Relaxed crystal structures

MnWSiS6 (P1), relaxed in r2SCAN+rVV10:
{"group": "P1", "cell": {"a": 3.255, "b": 5.689, "c": 18.04, "alpha": 81.56, "beta": 84.87, "gamma": 89.98}, "sites": [["Mn", "1a", 0, 0, 0], ["Mn", "1a", 0.4783, 0.5032, 0.9999], ["W", "1a", 0.1583, 0.4566, 0.6668], ["W", "1a", 0.655, 0.0584, 0.6741], ["Si", "1a", 0.3256, 0.0145, 0.3298], ["Si", "1a", 0.8255, 0.5147, 0.3299], ["S", "1a", 0.0215, 0.7039, 0.9213], ["S", "1a", 0.1094, 0.1216, 0.7661], ["S", "1a", 0.1931, 0.8758, 0.597], ["S", "1a", 0.289, 0.3134, 0.4036], ["S", "1a", 0.3621, 0.7154, 0.2559], ["S", "1a", 0.4572, 0.1322, 0.0773], ["S", "1a", 0.5344, 0.2047, 0.9226], ["S", "1a", 0.6205, 0.6396, 0.7433], ["S", "1a", 0.7042, 0.3936, 0.5744], ["S", "1a", 0.7888, 0.8143, 0.4039], ["S", "1a", 0.8624, 0.2154, 0.2558], ["S", "1a", 0.9443, 0.6316, 0.0779]]}

MnWSiS6 (P3m1), relaxed in r2SCAN+rVV10:
{"group": "P3m1", "cell": {"a": 3.246, "c": 17.984}, "sites": [["W", "1b", "1/3", "2/3", 0], ["S", "1a", 0, 0, 0.0855], ["S", "1a", 0, 0, 0.9145], ["S", "1b", "1/3", "2/3", 0.2597], ["Mn", "1a", 0, 0, 0.3351], ["S", "1c", "2/3", "1/3", 0.4105], ["S", "1b", "1/3", "2/3", 0.5883], ["Si", "1a", 0, 0, 0.6617], ["S", "1c", "2/3", "1/3", 0.7351]]}

MnWSiS6 (Pc), relaxed in r2SCAN+rVV10:
{"group": "Pc", "cell": {"a": 21.837, "b": 6.428, "c": 5.579, "beta": 89.21}, "sites": [["W", "2a", 0, 0.1251, 0.3333], ["W", "2a", -0.0003, 0.6251, 0.333], ["S", "2a", 0.0707, 0.1253, -0.004], ["S", "2a", 0.0706, 0.6245, -0.0037], ["S", "2a", 0.9291, 0.1243, 0.0045], ["S", "2a", 0.9289, 0.6251, 0.003], ["S", "2a", 0.2133, 0.1263, 0.32], ["S", "2a", 0.2162, 0.6267, 0.3238], ["Mn", "2a", 0.2774, 0.1158, -0.0139], ["Mn", "2a", 0.2773, 0.6295, -0.014], ["S", "2a", 0.3415, 0.127, 0.653], ["S", "2a", 0.3384, 0.626, 0.6476], ["S", "2a", 0.4854, 0.182, 0.3317], ["S", "2a", 0.587, 0.8155, 0.3258], ["Si", "2a", 0.5365, -0.0003, 0.5787], ["S", "2a", 0.6811, 0.3156, 0.3208], ["S", "2a", 0.7829, 0.6814, 0.3149], ["Si", "2a", 0.7317, 0.5003, 0.5679]]}

MnWSiS6 (I222), relaxed in r2SCAN+rVV10:
{"group": "I222", "cell": {"a": 9.986, "b": 15.892, "c": 5.728}, "sites": [["Si", "2a", 0, 0, 0], ["Si", "2c", 0, 0, 0.5], ["W", "4g", 0, 0.333, 0], ["Mn", "4h", 0.5, 0.8296, 0], ["S", "8k", 0.1131, 0.0716, 0.25], ["S", "8k", 0.1249, 0.4121, 0.2289], ["S", "8k", 0.8723, 0.2528, 0.2211]]}

MnWSiS6 (Pm), relaxed in r2SCAN+rVV10:
{"group": "Pm", "cell": {"a": 17.844, "b": 3.251, "c": 5.654, "beta": 90.07}, "sites": [["W", "1a", 0, 0, 0.3333], ["W", "1b", 0, 0.5, 0.8334], ["S", "1a", 0.086, 0, 0.0005], ["S", "1b", 0.086, 0.5, 0.5006], ["S", "1a", 0.9141, 0, -0.0002], ["S", "1b", 0.9141, 0.5, 0.4999], ["S", "1a", 0.2622, 0, 0.337], ["S", "1b", 0.262, 0.5, 0.8276], ["Mn", "1a", 0.3365, 0, 0.0005], ["Si", "1b", 0.3362, 0.5, 0.5006], ["S", "1a", 0.4104, 0, 0.6634], ["S", "1b", 0.4108, 0.5, 0.1741], ["S", "1a", 0.5886, 0, 0.3253], ["S", "1b", 0.589, 0.5, 0.836], ["Si", "1a", 0.6632, 0, -0.0011], ["Mn", "1b", 0.6628, 0.5, 0.499], ["S", "1a", 0.7374, 0, 0.6719], ["S", "1b", 0.7372, 0.5, 0.1625]]}

MnWSiS6 (Pc), relaxed in r2SCAN+rVV10:
{"group": "Pc", "cell": {"a": 23.122, "b": 6.422, "c": 5.577, "beta": 90.85}, "sites": [["W", "2a", 0.0005, 0.1252, 0.3333], ["W", "2a", 0, 0.6252, 0.3333], ["S", "2a", 0.0673, 0.1253, 0.0035], ["S", "2a", 0.0671, 0.624, 0.005], ["S", "2a", 0.9335, 0.124, -0.0032], ["S", "2a", 0.9332, 0.6253, -0.0048], ["S", "2a", 0.2053, 0.1819, 0.3164], ["S", "2a", 0.3022, 0.818, 0.3233], ["Si", "2a", 0.2538, 0.0006, 0.5698], ["S", "2a", 0.4418, 0.127, 0.1186], ["S", "2a", 0.4392, 0.6254, 0.1116], ["Mn", "2a", 0.4993, 0.1296, 0.7869], ["Mn", "2a", 0.5001, 0.6159, 0.786], ["S", "2a", 0.5572, 0.1257, 0.4566], ["S", "2a", 0.5606, 0.6272, 0.4586], ["S", "2a", 0.6983, 0.6821, 0.7855], ["S", "2a", 0.7952, 0.3181, 0.7914], ["Si", "2a", 0.7467, 0.5001, 0.5385]]}

MnWSiS6 (P21/c), relaxed in r2SCAN+rVV10:
{"group": "P2_1/c", "cell": {"a": 42.483, "b": 6.432, "c": 5.58, "beta": 87.13}, "sites": [["S", "4e", 0.0367, 0.375, 0.0694], ["S", "4e", 0.0367, 0.875, 0.0694], ["W", "4e", 0.0732, 0.375, 0.3887], ["W", "4e", 0.0732, 0.875, 0.3887], ["S", "4e", 0.1096, 0.3751, 0.0415], ["S", "4e", 0.1096, 0.8749, 0.0417], ["S", "4e", 0.1829, 0.3763, 0.3451], ["S", "4e", 0.1844, 0.8767, 0.3485], ["Mn", "4e", 0.2159, 0.3659, 0.002], ["Mn", "4e", 0.2159, 0.8794, 0.0019], ["S", "4e", 0.2489, 0.3769, 0.6597], ["S", "4e", 0.2473, 0.876, 0.6549], ["S", "4e", 0.3229, 0.4319, 0.318], ["Si", "4e", 0.3492, 0.2497, 0.5577], ["S", "4e", 0.3752, 0.0657, 0.2977], ["S", "4e", 0.4237, 0.5661, 0.2791], ["Si", "4e", 0.4497, 0.75, 0.5192], ["S", "4e", 0.4757, 0.9338, 0.2593]]}

MnWSiS6 (P-1), relaxed in r2SCAN+rVV10:
{"group": "P-1", "cell": {"a": 5.653, "b": 6.54, "c": 21.555, "alpha": 97.15, "beta": 93.39, "gamma": 90.8}, "sites": [["Mn", "2i", 0.1939, 0.0399, 0.3609], ["Mn", "2i", 0.2956, 0.6788, 0.6384], ["W", "2i", 0.1785, 0.5994, 0.3622], ["W", "2i", 0.2328, 0.1886, 0.6375], ["Si", "2i", 0.0223, 0.2926, 0.0977], ["Si", "2i", 0.4779, 0.7081, 0.9022], ["S", "2i", 0.0297, 0.2852, 0.2994], ["S", "2i", 0.0375, 0.7956, 0.2836], ["S", "2i", 0.0991, 0.8942, 0.5707], ["S", "2i", 0.1122, 0.408, 0.5642], ["S", "2i", 0.2132, 0.5056, 0.8514], ["S", "2i", 0.2422, 0.9121, 0.9526], ["S", "2i", 0.2632, 0.4485, 0.0455], ["S", "2i", 0.2812, 0.1401, 0.1509], ["S", "2i", 0.3829, 0.3348, 0.4207], ["S", "2i", 0.4033, 0.8507, 0.4283], ["S", "2i", 0.4709, 0.4588, 0.7028], ["S", "2i", 0.4722, 0.9564, 0.6993]]}

SiS2 (P-3m1), no spin, relaxed in r2SCAN+rVV10:
{"group": "P-3m1", "cell": {"a": 3.281, "c": 5.894}, "sites": [["Si", "1a", 0, 0, 0], ["S", "2d", "1/3", "2/3", 0.2228]]}

MnWSiS6 (P21/m), relaxed in r2SCAN+rVV10:
{"group": "P2_1/m", "cell": {"a": 5.6, "b": 3.28, "c": 38.734, "beta": 93.17}, "sites": [["Mn", "2e", 0.2202, 0.25, 0.4248], ["Mn", "2e", 0.2667, 0.25, 0.5747], ["W", "2e", 0.1764, 0.25, 0.2702], ["W", "2e", 0.3234, 0.25, 0.7301], ["Si", "2e", 0.3276, 0.25, 0.9435], ["Si", "2e", 0.5421, 0.25, 0.8804], ["S", "2e", 0.1759, 0.25, 0.8919], ["S", "2e", 0.3577, 0.25, 0.1509], ["S", "2e", 0.5493, 0.25, 0.391], ["S", "2e", 0.5956, 0.25, 0.5409], ["S", "2e", 0.6417, 0.25, 0.6903], ["S", "2e", 0.6736, 0.25, 0.7694], ["S", "2e", 0.6937, 0.25, 0.9321], ["S", "2e", 0.7749, 0.25, 0.0253], ["S", "2e", 0.8281, 0.25, 0.2302], ["S", "2e", 0.8567, 0.25, 0.3096], ["S", "2e", 0.9053, 0.25, 0.4609], ["S", "2e", 0.9519, 0.25, 0.6108]]}
